Relaxed structures: Fm-3m SnTe(111) on P63/mmc BN(0001)

4 cells of SnTe(111) on 13 of BN(0001), with [1-10] along [7-5-20]; the film is strained by +0.7% and +0.7% in the plane and −0.9% along its normal. The learned potential PET-MAD placed the film on the substrate, for up to three pairs of terminations. DFT then relaxed up to 6 Å on each side of the interface, with the rest of the substrate held and the rest of the film rigid, and the same atoms of each slab alone.

The strained slab of Fm-3m SnTe(111) alone (28 Sn and 28 Te atoms), relaxed in r2SCAN+rVV10:
56
Lattice="-2.5023 8.6682 0 -6.2557 -6.5011 0 0 0 38.4" pbc="T T F"
Sn -1.387 0.432 6.827
Sn -2.639 4.766 6.827
Te -6.947 -3.524 8.242
Te -8.198 0.81 8.242
Te -3.778 -0.281 8.284
Te -5.03 4.053 8.284
Sn -3.234 2.241 9.958
Sn -4.485 6.575 9.958
Sn -6.357 -0.999 10.294
Sn -7.608 3.335 10.294
Te -4.435 -2.795 11.929
Te -5.686 1.539 11.929
Te -1.277 0.447 11.958
Te -2.528 4.781 11.958
Sn -6.935 -3.526 13.759
Sn -3.807 -0.275 13.759
Sn -8.186 0.808 13.759
Sn -5.058 4.059 13.759
Te -6.31 -0.998 15.572
Te -3.182 2.253 15.572
Te -7.561 3.336 15.572
Te -4.433 6.587 15.572
Sn -4.433 -2.804 17.386
Sn -1.305 0.447 17.386
Sn -5.684 1.53 17.386
Sn -2.556 4.781 17.386
Te -6.935 -3.526 19.2
Te -3.807 -0.275 19.2
Te -8.186 0.808 19.2
Te -5.058 4.059 19.2
Sn -6.31 -0.998 21.014
Sn -3.182 2.253 21.014
Sn -7.561 3.336 21.014
Sn -4.433 6.587 21.014
Te -4.433 -2.804 22.828
Te -1.305 0.447 22.828
Te -5.684 1.53 22.828
Te -2.556 4.781 22.828
Sn -6.935 -3.526 24.641
Sn -3.807 -0.275 24.641
Sn -8.186 0.808 24.641
Sn -5.058 4.059 24.641
Te -3.239 2.238 26.43
Te -4.49 6.573 26.43
Te -6.282 -0.987 26.499
Te -7.533 3.347 26.499
Sn -4.392 -2.793 28.153
Sn -5.643 1.541 28.153
Sn -1.253 0.473 28.445
Sn -2.504 4.807 28.445
Te -7.006 -3.539 30.12
Te -8.258 0.795 30.12
Te -3.767 -0.255 30.183
Te -5.018 4.079 30.183
Sn -3.121 2.279 31.651
Sn -4.372 6.613 31.651
